Relaxed structures from a DFT study of H at the Σ17 (530)[001] symmetric tilt grain boundary in bcc Mo

They can include metastable forms and reference structures, such as a clean host or a free molecule. Learned potentials proposed many of the starting structures, and made any amorphous part.

A periodic cell (HMo144), relaxed in r2SCAN with the first 24 atoms held:
145
Lattice="9.4523 0 0 4.7262 9.186 0 0 0 26.3686" pbc="T T T"
Mo 3.284 4.9 0.523
Mo 6.435 4.9 0.523
Mo 9.585 4.9 0.523
Mo 4.811 7.105 0.649
Mo 7.962 7.105 0.649
Mo 11.112 7.105 0.649
Mo 2.116 0.154 1.606
Mo 5.267 0.154 1.606
Mo 8.418 0.154 1.606
Mo 3.649 2.293 1.946
Mo 6.8 2.293 1.946
Mo 9.951 2.293 1.946
Mo 6.012 6.886 24.422
Mo 9.163 6.886 24.422
Mo 12.314 6.886 24.422
Mo 4.479 4.747 24.763
Mo 7.63 4.747 24.763
Mo 10.781 4.747 24.763
Mo 2.448 2.512 25.72
Mo 5.598 2.512 25.72
Mo 8.749 2.512 25.72
Mo 0.921 0.307 25.845
Mo 4.072 0.307 25.845
Mo 7.223 0.307 25.845
Mo 5.05 4.435 2.58
Mo 8.201 4.435 2.58
Mo 11.351 4.435 2.58
Mo 3.485 6.628 3.039
Mo 6.636 6.628 3.038
Mo 9.786 6.629 3.039
Mo 5.147 8.744 3.641
Mo 8.298 8.744 3.641
Mo 11.449 8.744 3.641
Mo 1.993 1.758 4.176
Mo 5.143 1.757 4.177
Mo 8.294 1.758 4.177
Mo 3.543 3.899 4.699
Mo 6.694 3.899 4.699
Mo 9.845 3.899 4.698
Mo 5.115 6.057 5.231
Mo 8.266 6.057 5.232
Mo 11.417 6.057 5.232
Mo 6.703 8.207 5.786
Mo 9.853 8.208 5.788
Mo 13.004 8.208 5.788
Mo 3.555 1.187 6.311
Mo 6.704 1.187 6.313
Mo 9.855 1.187 6.311
Mo 1.968 3.345 6.873
Mo 5.119 3.344 6.871
Mo 8.27 3.344 6.872
Mo 3.545 5.503 7.393
Mo 6.697 5.501 7.392
Mo 9.848 5.502 7.394
Mo 5.135 7.651 7.936
Mo 8.287 7.652 7.937
Mo 11.437 7.652 7.939
Mo 1.986 0.633 8.47
Mo 5.134 0.634 8.481
Mo 8.283 0.634 8.479
Mo 3.52 2.771 9.019
Mo 6.675 2.771 9.021
Mo 9.824 2.768 9.018
Mo 5.088 4.973 9.539
Mo 8.242 4.972 9.54
Mo 11.39 4.973 9.544
Mo 6.77 7.079 10.128
Mo 9.922 7.085 10.14
Mo 13.068 7.085 10.139
Mo 0.497 0.074 10.551
Mo 3.648 0.084 10.572
Mo 6.794 0.085 10.581
Mo 1.851 2.237 11.259
Mo 4.991 2.245 11.277
Mo 8.142 2.244 11.269
Mo 3.373 4.395 11.581
Mo 6.523 4.394 11.576
Mo 9.673 4.383 11.58
Mo 5.456 6.639 12.554
Mo 8.618 6.652 12.573
Mo 11.768 6.665 12.58
Mo 7.057 8.789 12.64
Mo 13.334 8.858 12.639
Mo 10.171 8.854 12.653
H 0.782 0.821 12.972
Mo 4.544 4.295 13.721
Mo 7.689 4.315 13.721
Mo 10.854 4.3 13.725
Mo 2.978 2.128 13.933
Mo 6.124 2.123 13.915
Mo 9.224 2.165 14.035
Mo 5.767 9.086 14.764
Mo 8.923 9.083 14.767
Mo 12.07 9.087 14.762
Mo 4.236 6.934 15.135
Mo 7.392 6.929 15.15
Mo 10.541 6.931 15.136
Mo 2.804 4.795 15.773
Mo 5.955 4.795 15.772
Mo 9.106 4.807 15.777
Mo 4.374 2.589 16.245
Mo 7.523 2.594 16.256
Mo 10.678 2.595 16.26
Mo 2.729 0.46 16.824
Mo 5.883 0.46 16.825
Mo 9.032 0.457 16.83
Mo 5.88 7.459 17.357
Mo 9.032 7.461 17.364
Mo 12.183 7.457 17.359
Mo 4.332 5.304 17.889
Mo 7.481 5.305 17.893
Mo 10.632 5.306 17.892
Mo 2.76 3.137 18.428
Mo 5.909 3.137 18.428
Mo 9.059 3.138 18.428
Mo 1.174 0.979 18.981
Mo 4.325 0.98 18.981
Mo 7.475 0.979 18.981
Mo 4.325 7.999 19.504
Mo 7.475 8.001 19.503
Mo 10.627 8 19.503
Mo 5.909 5.84 20.057
Mo 9.059 5.839 20.058
Mo 12.21 5.839 20.057
Mo 4.332 3.669 20.583
Mo 7.482 3.669 20.586
Mo 10.634 3.669 20.586
Mo 2.749 1.51 21.139
Mo 5.899 1.51 21.139
Mo 9.05 1.511 21.138
Mo 5.9 8.533 21.674
Mo 9.051 8.533 21.674
Mo 12.202 8.533 21.673
Mo 4.356 6.383 22.197
Mo 7.508 6.384 22.197
Mo 10.658 6.384 22.197
Mo 2.785 4.182 22.723
Mo 5.936 4.182 22.723
Mo 9.087 4.181 22.724
Mo 1.118 2.057 23.333
Mo 4.268 2.057 23.331
Mo 7.419 2.057 23.333
Mo 7.413 9.046 23.788
Mo 10.564 9.045 23.789
Mo 13.715 9.046 23.788

A periodic cell (HMo144), relaxed in r2SCAN with the first 24 atoms held:
145
Lattice="9.4523 0 0 4.7262 9.186 0 0 0 26.3686" pbc="T T T"
Mo 3.284 4.9 0.523
Mo 6.435 4.9 0.523
Mo 9.585 4.9 0.523
Mo 4.811 7.105 0.649
Mo 7.962 7.105 0.649
Mo 11.112 7.105 0.649
Mo 2.116 0.154 1.606
Mo 5.267 0.154 1.606
Mo 8.418 0.154 1.606
Mo 3.649 2.293 1.946
Mo 6.8 2.293 1.946
Mo 9.951 2.293 1.946
Mo 6.012 6.886 24.422
Mo 9.163 6.886 24.422
Mo 12.314 6.886 24.422
Mo 4.479 4.747 24.763
Mo 7.63 4.747 24.763
Mo 10.781 4.747 24.763
Mo 2.448 2.512 25.72
Mo 5.598 2.512 25.72
Mo 8.749 2.512 25.72
Mo 0.921 0.307 25.845
Mo 4.072 0.307 25.845
Mo 7.223 0.307 25.845
Mo 5.049 4.438 2.579
Mo 8.2 4.438 2.58
Mo 11.351 4.438 2.579
Mo 3.485 6.632 3.039
Mo 6.636 6.632 3.039
Mo 9.786 6.633 3.038
Mo 5.147 8.747 3.642
Mo 8.298 8.748 3.643
Mo 11.449 8.747 3.642
Mo 1.992 1.76 4.172
Mo 5.142 1.761 4.175
Mo 8.292 1.761 4.175
Mo 3.542 3.904 4.697
Mo 6.692 3.903 4.697
Mo 9.843 3.903 4.694
Mo 5.114 6.065 5.233
Mo 8.263 6.065 5.233
Mo 11.416 6.064 5.23
Mo 6.7 8.216 5.787
Mo 9.851 8.215 5.789
Mo 13.002 8.216 5.79
Mo 3.552 1.19 6.313
Mo 6.702 1.19 6.315
Mo 9.852 1.189 6.311
Mo 1.965 3.342 6.856
Mo 5.117 3.349 6.868
Mo 8.266 3.348 6.866
Mo 3.549 5.515 7.386
Mo 6.695 5.514 7.393
Mo 9.841 5.51 7.379
Mo 5.135 7.667 7.948
Mo 8.287 7.666 7.947
Mo 11.436 7.664 7.942
Mo 1.977 0.639 8.485
Mo 5.131 0.643 8.49
Mo 8.277 0.64 8.489
Mo 3.527 2.775 9.005
Mo 6.67 2.779 9.017
Mo 9.816 2.771 9.005
Mo 11.38 4.938 9.468
Mo 5.093 4.985 9.533
Mo 8.235 4.984 9.527
Mo 9.915 7.098 10.143
Mo 6.769 7.104 10.15
Mo 13.075 7.111 10.151
Mo 0.482 0.107 10.603
Mo 3.632 0.109 10.596
Mo 6.782 0.109 10.605
H 11.576 6.137 11.001
Mo 1.849 2.264 11.251
Mo 4.996 2.279 11.267
Mo 8.157 2.275 11.256
Mo 3.373 4.404 11.55
Mo 6.534 4.411 11.577
Mo 9.671 4.399 11.569
Mo 5.487 6.659 12.581
Mo 8.628 6.679 12.559
Mo 6.994 8.865 12.659
Mo 10.142 8.864 12.668
Mo 13.284 8.861 12.673
Mo 11.866 6.634 12.905
Mo 4.553 4.309 13.696
Mo 7.723 4.309 13.715
Mo 10.865 4.286 13.712
Mo 3.031 2.111 13.864
Mo 6.173 2.115 13.884
Mo 9.316 2.106 13.899
Mo 5.775 9.076 14.786
Mo 8.926 9.072 14.787
Mo 12.076 9.105 14.807
Mo 7.386 6.924 15.143
Mo 4.242 6.936 15.163
Mo 10.53 6.935 15.175
Mo 2.814 4.785 15.76
Mo 5.961 4.781 15.759
Mo 9.115 4.777 15.775
Mo 4.381 2.589 16.232
Mo 7.532 2.591 16.244
Mo 10.688 2.582 16.24
Mo 2.731 0.457 16.832
Mo 5.879 0.459 16.841
Mo 9.034 0.459 16.839
Mo 5.888 7.445 17.366
Mo 9.033 7.445 17.373
Mo 12.189 7.449 17.371
Mo 4.337 5.297 17.889
Mo 7.484 5.296 17.891
Mo 10.638 5.295 17.894
Mo 2.762 3.133 18.424
Mo 5.911 3.134 18.425
Mo 9.063 3.132 18.429
Mo 1.177 0.976 18.982
Mo 4.327 0.978 18.981
Mo 7.479 0.977 18.984
Mo 4.329 7.995 19.508
Mo 7.478 7.994 19.504
Mo 10.627 7.995 19.51
Mo 5.909 5.831 20.059
Mo 9.06 5.831 20.062
Mo 12.212 5.833 20.059
Mo 4.333 3.665 20.584
Mo 7.484 3.665 20.585
Mo 10.635 3.664 20.585
Mo 2.749 1.507 21.137
Mo 5.9 1.509 21.139
Mo 9.051 1.508 21.139
Mo 5.902 8.53 21.675
Mo 9.053 8.531 21.674
Mo 12.203 8.531 21.675
Mo 4.358 6.381 22.198
Mo 7.509 6.383 22.198
Mo 10.66 6.38 22.199
Mo 2.787 4.178 22.724
Mo 5.938 4.179 22.725
Mo 9.089 4.178 22.725
Mo 1.121 2.055 23.333
Mo 4.271 2.055 23.333
Mo 7.422 2.055 23.333
Mo 7.413 9.044 23.789
Mo 10.564 9.044 23.789
Mo 13.715 9.043 23.789

A slab (HMo144), relaxed in r2SCAN with the first 24 atoms held:
145
Lattice="9.4523 0 0 4.7262 9.186 0 0 0 38.2" pbc="T T F"
Mo 6.023 6.921 17.161
Mo 9.173 6.921 17.161
Mo 12.324 6.921 17.161
Mo 4.504 4.785 17.497
Mo 7.655 4.785 17.497
Mo 10.805 4.785 17.497
Mo 2.467 2.535 18.453
Mo 5.617 2.535 18.453
Mo 8.768 2.535 18.453
Mo 0.922 0.34 18.576
Mo 4.073 0.34 18.576
Mo 7.224 0.34 18.576
Mo 3.309 4.919 19.626
Mo 6.46 4.919 19.626
Mo 9.611 4.919 19.626
Mo 4.865 7.111 19.786
Mo 8.016 7.111 19.786
Mo 11.166 7.111 19.786
Mo 2.136 0.156 20.697
Mo 5.287 0.156 20.697
Mo 8.438 0.156 20.697
Mo 3.657 2.296 21.05
Mo 6.808 2.296 21.05
Mo 9.958 2.296 21.05
H 9.072 0.31 6.223
Mo 4.354 4.056 6.488
Mo 7.487 4.087 6.492
Mo 10.669 4.086 6.491
Mo 2.774 2.113 6.917
Mo 5.922 2.112 6.918
Mo 9.075 2.126 6.9
Mo 5.919 9.082 7.446
Mo 12.226 9.085 7.446
Mo 9.073 9.105 7.472
Mo 4.344 6.94 7.941
Mo 7.493 6.974 7.934
Mo 10.648 6.973 7.933
Mo 2.77 4.775 8.425
Mo 5.924 4.775 8.424
Mo 9.073 4.787 8.424
Mo 4.347 2.582 9.035
Mo 7.5 2.587 9.027
Mo 10.648 2.588 9.027
Mo 2.768 0.428 9.534
Mo 5.919 0.428 9.535
Mo 9.07 0.427 9.533
Mo 5.922 7.448 10.058
Mo 12.223 7.448 10.058
Mo 9.073 7.452 10.059
Mo 4.35 5.301 10.61
Mo 7.502 5.301 10.606
Mo 10.65 5.301 10.605
Mo 2.769 3.142 11.171
Mo 5.921 3.143 11.17
Mo 9.071 3.141 11.168
Mo 1.195 0.975 11.709
Mo 4.346 0.975 11.714
Mo 7.497 0.975 11.709
Mo 4.345 8.011 12.228
Mo 7.495 8.011 12.229
Mo 10.648 8.011 12.229
Mo 5.925 5.857 12.777
Mo 9.077 5.857 12.778
Mo 12.227 5.856 12.777
Mo 4.348 3.684 13.32
Mo 7.499 3.684 13.319
Mo 10.649 3.684 13.319
Mo 2.764 1.529 13.871
Mo 5.916 1.529 13.871
Mo 9.067 1.53 13.871
Mo 5.918 8.549 14.401
Mo 9.069 8.549 14.402
Mo 12.22 8.549 14.401
Mo 4.373 6.406 14.927
Mo 7.523 6.406 14.927
Mo 10.674 6.406 14.927
Mo 2.802 4.208 15.453
Mo 5.952 4.208 15.453
Mo 9.103 4.208 15.452
Mo 1.131 2.083 16.062
Mo 4.281 2.083 16.062
Mo 7.432 2.083 16.062
Mo 7.426 9.075 16.515
Mo 10.577 9.075 16.515
Mo 13.728 9.074 16.514
Mo 5.074 4.442 21.68
Mo 8.225 4.442 21.68
Mo 11.376 4.442 21.68
Mo 3.503 6.64 22.147
Mo 6.654 6.64 22.147
Mo 9.804 6.64 22.147
Mo 5.165 8.767 22.747
Mo 8.316 8.767 22.747
Mo 11.466 8.767 22.747
Mo 2.012 1.774 23.276
Mo 5.162 1.774 23.276
Mo 8.313 1.774 23.276
Mo 3.561 3.918 23.8
Mo 6.712 3.918 23.8
Mo 9.863 3.918 23.8
Mo 5.134 6.084 24.33
Mo 8.285 6.084 24.33
Mo 11.436 6.084 24.33
Mo 6.717 8.241 24.885
Mo 9.868 8.241 24.885
Mo 13.018 8.241 24.885
Mo 3.567 1.226 25.427
Mo 6.718 1.226 25.427
Mo 9.869 1.225 25.427
Mo 1.988 3.379 25.973
Mo 5.139 3.379 25.973
Mo 8.29 3.379 25.973
Mo 3.563 5.529 26.489
Mo 6.714 5.529 26.489
Mo 9.864 5.529 26.489
Mo 5.138 7.699 27.032
Mo 8.289 7.699 27.032
Mo 11.439 7.699 27.032
Mo 1.992 0.671 27.6
Mo 5.143 0.671 27.6
Mo 8.294 0.671 27.6
Mo 3.564 2.817 28.148
Mo 6.714 2.817 28.148
Mo 9.865 2.817 28.148
Mo 5.138 4.988 28.664
Mo 8.289 4.988 28.664
Mo 11.439 4.988 28.664
Mo 6.716 7.141 29.167
Mo 9.867 7.141 29.167
Mo 13.018 7.141 29.167
Mo 0.414 0.147 29.788
Mo 3.565 0.147 29.788
Mo 6.716 0.147 29.788
Mo 1.987 2.348 30.268
Mo 5.138 2.348 30.268
Mo 8.288 2.348 30.268
Mo 3.564 4.477 30.733
Mo 6.715 4.477 30.733
Mo 9.866 4.477 30.733
Mo 5.141 6.656 31.291
Mo 8.291 6.656 31.291
Mo 11.442 6.656 31.291
Mo 6.721 8.614 31.711
Mo 9.872 8.614 31.711
Mo 13.023 8.614 31.711

A slab (HMo144), relaxed in r2SCAN with the first 24 atoms held:
145
Lattice="9.4523 0 0 4.7262 9.186 0 0 0 38.2" pbc="T T F"
Mo 6.023 6.921 17.161
Mo 9.173 6.921 17.161
Mo 12.324 6.921 17.161
Mo 4.504 4.785 17.497
Mo 7.655 4.785 17.497
Mo 10.805 4.785 17.497
Mo 2.467 2.535 18.453
Mo 5.617 2.535 18.453
Mo 8.768 2.535 18.453
Mo 0.922 0.34 18.576
Mo 4.073 0.34 18.576
Mo 7.224 0.34 18.576
Mo 3.309 4.919 19.626
Mo 6.46 4.919 19.626
Mo 9.611 4.919 19.626
Mo 4.865 7.111 19.786
Mo 8.016 7.111 19.786
Mo 11.166 7.111 19.786
Mo 2.136 0.156 20.697
Mo 5.287 0.156 20.697
Mo 8.438 0.156 20.697
Mo 3.657 2.296 21.05
Mo 6.808 2.296 21.05
Mo 9.958 2.296 21.05
Mo 4.349 4.076 6.483
Mo 7.504 4.078 6.483
Mo 10.654 4.08 6.498
H 10.646 8.275 6.502
Mo 2.777 2.106 6.913
Mo 5.923 2.144 6.892
Mo 9.069 2.107 6.914
Mo 9.071 9.114 7.433
Mo 12.221 9.117 7.435
Mo 5.923 9.124 7.473
Mo 4.346 6.971 7.949
Mo 7.492 6.971 7.949
Mo 10.645 6.963 7.928
Mo 2.769 4.779 8.417
Mo 5.922 4.777 8.422
Mo 9.075 4.777 8.418
Mo 4.346 2.586 9.03
Mo 7.499 2.586 9.03
Mo 10.648 2.588 9.037
Mo 2.764 0.44 9.537
Mo 5.92 0.436 9.526
Mo 9.075 0.441 9.537
Mo 9.07 7.449 10.048
Mo 12.224 7.449 10.049
Mo 5.921 7.45 10.055
Mo 4.35 5.3 10.608
Mo 7.5 5.301 10.609
Mo 10.652 5.299 10.606
Mo 2.77 3.144 11.17
Mo 5.921 3.143 11.169
Mo 9.071 3.143 11.171
Mo 1.194 0.974 11.715
Mo 4.345 0.974 11.71
Mo 7.496 0.974 11.71
Mo 4.345 8.01 12.228
Mo 7.496 8.01 12.228
Mo 10.647 8.012 12.224
Mo 5.925 5.859 12.776
Mo 9.076 5.858 12.776
Mo 12.226 5.857 12.776
Mo 4.348 3.684 13.319
Mo 7.497 3.684 13.319
Mo 10.649 3.685 13.32
Mo 2.766 1.529 13.871
Mo 5.916 1.528 13.87
Mo 9.066 1.529 13.871
Mo 5.918 8.549 14.402
Mo 9.07 8.549 14.401
Mo 12.219 8.549 14.401
Mo 4.372 6.406 14.928
Mo 7.524 6.406 14.927
Mo 10.674 6.406 14.926
Mo 2.802 4.208 15.452
Mo 5.952 4.208 15.452
Mo 9.103 4.208 15.452
Mo 1.131 2.083 16.062
Mo 4.281 2.083 16.062
Mo 7.432 2.083 16.062
Mo 7.426 9.075 16.515
Mo 10.577 9.075 16.514
Mo 13.727 9.075 16.515
Mo 5.074 4.443 21.681
Mo 8.225 4.442 21.681
Mo 11.376 4.442 21.681
Mo 3.503 6.641 22.148
Mo 6.654 6.64 22.148
Mo 9.805 6.641 22.148
Mo 5.165 8.767 22.747
Mo 8.316 8.767 22.747
Mo 11.467 8.768 22.747
Mo 2.012 1.775 23.277
Mo 5.163 1.775 23.276
Mo 8.314 1.775 23.277
Mo 3.562 3.919 23.801
Mo 6.712 3.919 23.801
Mo 9.863 3.919 23.8
Mo 5.134 6.085 24.331
Mo 8.285 6.085 24.331
Mo 11.436 6.085 24.331
Mo 6.717 8.242 24.886
Mo 9.868 8.242 24.886
Mo 13.019 8.242 24.886
Mo 3.567 1.227 25.428
Mo 6.718 1.227 25.428
Mo 9.869 1.227 25.428
Mo 1.988 3.381 25.974
Mo 5.139 3.381 25.974
Mo 8.29 3.381 25.974
Mo 3.563 5.531 26.49
Mo 6.714 5.531 26.49
Mo 9.865 5.531 26.49
Mo 5.138 7.701 27.034
Mo 8.289 7.701 27.033
Mo 11.44 7.701 27.033
Mo 1.992 0.673 27.601
Mo 5.143 0.673 27.601
Mo 8.294 0.673 27.601
Mo 3.564 2.818 28.149
Mo 6.715 2.818 28.149
Mo 9.866 2.818 28.149
Mo 5.138 4.99 28.665
Mo 8.289 4.99 28.665
Mo 11.44 4.99 28.665
Mo 6.717 7.143 29.168
Mo 9.868 7.143 29.168
Mo 13.018 7.143 29.168
Mo 0.414 0.149 29.79
Mo 3.565 0.149 29.79
Mo 6.716 0.149 29.79
Mo 1.987 2.35 30.27
Mo 5.138 2.35 30.27
Mo 8.288 2.35 30.27
Mo 3.564 4.478 30.734
Mo 6.715 4.478 30.734
Mo 9.866 4.478 30.734
Mo 5.141 6.657 31.292
Mo 8.292 6.657 31.292
Mo 11.443 6.657 31.292
Mo 6.721 8.616 31.712
Mo 9.872 8.616 31.712
Mo 13.023 8.616 31.712

A slab (HMo144), relaxed in r2SCAN with the first 24 atoms held:
145
Lattice="9.4523 0 0 4.7262 9.186 0 0 0 38.2" pbc="T T F"
Mo 6.023 6.921 17.161
Mo 9.173 6.921 17.161
Mo 12.324 6.921 17.161
Mo 4.504 4.785 17.497
Mo 7.655 4.785 17.497
Mo 10.805 4.785 17.497
Mo 2.467 2.535 18.453
Mo 5.617 2.535 18.453
Mo 8.768 2.535 18.453
Mo 0.922 0.34 18.576
Mo 4.073 0.34 18.576
Mo 7.224 0.34 18.576
Mo 3.309 4.919 19.626
Mo 6.46 4.919 19.626
Mo 9.611 4.919 19.626
Mo 4.865 7.111 19.786
Mo 8.016 7.111 19.786
Mo 11.166 7.111 19.786
Mo 2.136 0.156 20.697
Mo 5.287 0.156 20.697
Mo 8.438 0.156 20.697
Mo 3.657 2.296 21.05
Mo 6.808 2.296 21.05
Mo 9.958 2.296 21.05
Mo 4.353 4.055 6.491
Mo 7.504 4.055 6.491
Mo 10.655 4.055 6.491
Mo 2.773 2.098 6.911
Mo 5.923 2.098 6.911
Mo 9.074 2.098 6.911
Mo 5.922 9.104 7.47
Mo 9.073 9.104 7.47
Mo 12.223 9.104 7.47
Mo 4.345 6.976 7.933
Mo 7.495 6.976 7.933
Mo 10.646 6.976 7.933
Mo 2.772 4.776 8.415
Mo 5.923 4.776 8.415
Mo 9.073 4.775 8.415
Mo 4.348 2.583 9.036
Mo 7.499 2.583 9.036
Mo 10.65 2.583 9.036
Mo 2.769 0.43 9.539
Mo 5.92 0.43 9.539
Mo 9.071 0.43 9.539
Mo 5.922 7.445 10.055
Mo 9.072 7.445 10.055
Mo 12.223 7.445 10.055
Mo 4.35 5.299 10.602
Mo 7.501 5.299 10.602
Mo 10.651 5.299 10.602
Mo 2.77 3.142 11.17
Mo 5.921 3.142 11.17
Mo 9.072 3.142 11.17
Mo 1.194 0.972 11.714
Mo 4.345 0.972 11.714
Mo 7.496 0.972 11.714
Mo 4.346 8.008 12.229
Mo 7.496 8.008 12.229
Mo 10.647 8.008 12.229
Mo 5.925 5.855 12.776
Mo 9.076 5.855 12.776
Mo 12.227 5.855 12.776
Mo 4.348 3.683 13.319
Mo 7.499 3.683 13.319
Mo 10.65 3.683 13.319
Mo 2.765 1.528 13.871
Mo 5.916 1.528 13.871
Mo 9.067 1.528 13.871
Mo 5.918 8.547 14.402
Mo 9.069 8.547 14.402
Mo 12.22 8.547 14.402
Mo 4.372 6.405 14.927
Mo 7.523 6.405 14.927
Mo 10.674 6.405 14.927
Mo 2.802 4.207 15.452
Mo 5.952 4.207 15.452
Mo 9.103 4.207 15.452
Mo 1.131 2.083 16.062
Mo 4.281 2.082 16.062
Mo 7.432 2.082 16.062
Mo 7.426 9.074 16.515
Mo 10.577 9.074 16.515
Mo 13.727 9.074 16.515
Mo 5.074 4.442 21.682
Mo 8.225 4.442 21.682
Mo 11.376 4.441 21.682
Mo 3.504 6.64 22.147
Mo 6.655 6.64 22.148
Mo 9.805 6.639 22.148
Mo 5.165 8.765 22.746
Mo 8.316 8.765 22.747
Mo 11.467 8.766 22.747
Mo 2.013 1.774 23.277
Mo 5.163 1.774 23.277
Mo 8.313 1.774 23.277
Mo 3.562 3.919 23.801
Mo 6.712 3.919 23.801
Mo 9.864 3.919 23.802
Mo 5.135 6.083 24.331
Mo 8.286 6.083 24.332
Mo 11.435 6.083 24.332
Mo 6.718 8.239 24.886
Mo 9.869 8.239 24.885
Mo 13.019 8.239 24.886
Mo 3.568 1.224 25.425
Mo 6.719 1.224 25.425
Mo 9.869 1.223 25.426
Mo 1.988 3.38 25.975
Mo 5.14 3.38 25.974
Mo 8.291 3.38 25.974
Mo 3.563 5.529 26.492
Mo 6.715 5.529 26.491
Mo 9.866 5.53 26.499
Mo 5.138 7.695 27.034
Mo 8.288 7.695 27.036
Mo 11.441 7.695 27.035
Mo 1.992 0.669 27.597
Mo 5.143 0.672 27.598
Mo 8.295 0.67 27.597
Mo 3.56 2.816 28.143
Mo 6.719 2.817 28.143
Mo 9.866 2.812 28.144
Mo 5.138 4.984 28.671
Mo 8.292 4.984 28.676
Mo 11.438 4.984 28.677
Mo 6.713 7.143 29.174
Mo 9.869 7.15 29.184
Mo 13.023 7.146 29.174
Mo 0.416 0.145 29.783
Mo 3.563 0.153 29.776
Mo 6.719 0.154 29.773
Mo 1.99 2.345 30.273
Mo 5.136 2.326 30.276
Mo 8.287 2.344 30.275
Mo 9.864 4.449 30.748
Mo 3.567 4.465 30.726
Mo 6.714 4.466 30.725
Mo 5.143 6.664 31.298
Mo 8.298 6.68 31.318
Mo 11.439 6.68 31.316
Mo 6.718 8.592 31.732
Mo 13.026 8.595 31.73
Mo 9.873 8.745 31.684
H 9.87 5.707 32.214

A slab (HMo144), relaxed in r2SCAN with the first 24 atoms held:
145
Lattice="9.4523 0 0 4.7262 9.186 0 0 0 38.2" pbc="T T F"
Mo 6.023 6.921 17.161
Mo 9.173 6.921 17.161
Mo 12.324 6.921 17.161
Mo 4.504 4.785 17.497
Mo 7.655 4.785 17.497
Mo 10.805 4.785 17.497
Mo 2.467 2.535 18.453
Mo 5.617 2.535 18.453
Mo 8.768 2.535 18.453
Mo 0.922 0.34 18.576
Mo 4.073 0.34 18.576
Mo 7.224 0.34 18.576
Mo 3.309 4.919 19.626
Mo 6.46 4.919 19.626
Mo 9.611 4.919 19.626
Mo 4.865 7.111 19.786
Mo 8.016 7.111 19.786
Mo 11.166 7.111 19.786
Mo 2.136 0.156 20.697
Mo 5.287 0.156 20.697
Mo 8.438 0.156 20.697
Mo 3.657 2.296 21.05
Mo 6.808 2.296 21.05
Mo 9.958 2.296 21.05
Mo 4.355 4.065 6.487
Mo 7.512 4.063 6.493
Mo 10.645 4.066 6.495
H 9.072 7.379 6.719
Mo 2.776 2.109 6.906
Mo 5.922 2.108 6.907
Mo 9.075 2.095 6.908
Mo 5.928 9.125 7.471
Mo 9.073 9.142 7.454
Mo 12.219 9.126 7.472
Mo 7.488 6.953 7.91
Mo 10.652 6.951 7.91
Mo 4.344 6.978 7.954
Mo 2.769 4.781 8.418
Mo 5.925 4.779 8.416
Mo 9.073 4.754 8.423
Mo 4.348 2.597 9.042
Mo 7.496 2.586 9.038
Mo 10.653 2.586 9.037
Mo 2.771 0.437 9.529
Mo 5.919 0.436 9.529
Mo 9.071 0.435 9.537
Mo 9.073 7.447 10.046
Mo 5.917 7.447 10.054
Mo 12.228 7.448 10.055
Mo 4.351 5.306 10.609
Mo 7.499 5.305 10.603
Mo 10.654 5.306 10.603
Mo 2.77 3.147 11.171
Mo 5.922 3.147 11.172
Mo 9.072 3.146 11.172
Mo 1.195 0.977 11.713
Mo 4.345 0.975 11.712
Mo 7.496 0.977 11.713
Mo 4.346 8.013 12.229
Mo 7.496 8.013 12.225
Mo 10.647 8.013 12.225
Mo 5.926 5.859 12.777
Mo 9.076 5.859 12.774
Mo 12.225 5.86 12.777
Mo 4.348 3.687 13.32
Mo 7.499 3.687 13.319
Mo 10.65 3.687 13.32
Mo 2.766 1.53 13.871
Mo 5.915 1.53 13.871
Mo 9.067 1.53 13.872
Mo 5.919 8.55 14.402
Mo 9.069 8.55 14.401
Mo 12.219 8.55 14.402
Mo 4.372 6.407 14.927
Mo 7.524 6.407 14.926
Mo 10.673 6.408 14.926
Mo 2.802 4.209 15.453
Mo 5.952 4.209 15.453
Mo 9.103 4.209 15.451
Mo 1.131 2.083 16.062
Mo 4.282 2.084 16.062
Mo 7.433 2.084 16.062
Mo 7.426 9.075 16.515
Mo 10.576 9.076 16.515
Mo 13.727 9.075 16.515
Mo 5.074 4.443 21.681
Mo 8.225 4.444 21.681
Mo 11.376 4.443 21.681
Mo 3.503 6.642 22.148
Mo 6.654 6.642 22.148
Mo 9.805 6.642 22.148
Mo 5.165 8.769 22.748
Mo 8.316 8.769 22.747
Mo 11.467 8.769 22.747
Mo 2.012 1.777 23.276
Mo 5.163 1.777 23.276
Mo 8.314 1.777 23.276
Mo 3.562 3.921 23.8
Mo 6.713 3.921 23.8
Mo 9.864 3.921 23.8
Mo 5.135 6.088 24.33
Mo 8.286 6.088 24.33
Mo 11.436 6.088 24.33
Mo 6.718 8.245 24.885
Mo 9.868 8.245 24.885
Mo 13.019 8.245 24.885
Mo 3.568 1.23 25.427
Mo 6.719 1.23 25.427
Mo 9.87 1.23 25.427
Mo 1.989 3.384 25.974
Mo 5.14 3.384 25.974
Mo 8.291 3.384 25.974
Mo 3.564 5.535 26.49
Mo 6.715 5.535 26.49
Mo 9.866 5.535 26.49
Mo 5.139 7.705 27.033
Mo 8.29 7.705 27.033
Mo 11.441 7.705 27.033
Mo 1.993 0.677 27.601
Mo 5.144 0.677 27.601
Mo 8.295 0.677 27.601
Mo 3.565 2.823 28.149
Mo 6.716 2.823 28.149
Mo 9.867 2.823 28.149
Mo 5.139 4.995 28.664
Mo 8.29 4.995 28.664
Mo 11.441 4.995 28.664
Mo 6.718 7.148 29.168
Mo 9.869 7.148 29.168
Mo 13.02 7.148 29.168
Mo 0.416 0.155 29.789
Mo 3.567 0.155 29.789
Mo 6.717 0.155 29.789
Mo 1.988 2.355 30.27
Mo 5.139 2.355 30.27
Mo 8.29 2.355 30.27
Mo 3.566 4.484 30.734
Mo 6.717 4.484 30.734
Mo 9.867 4.484 30.734
Mo 5.143 6.663 31.292
Mo 8.293 6.663 31.292
Mo 11.444 6.663 31.292
Mo 6.723 8.622 31.711
Mo 9.874 8.622 31.711
Mo 13.025 8.622 31.711
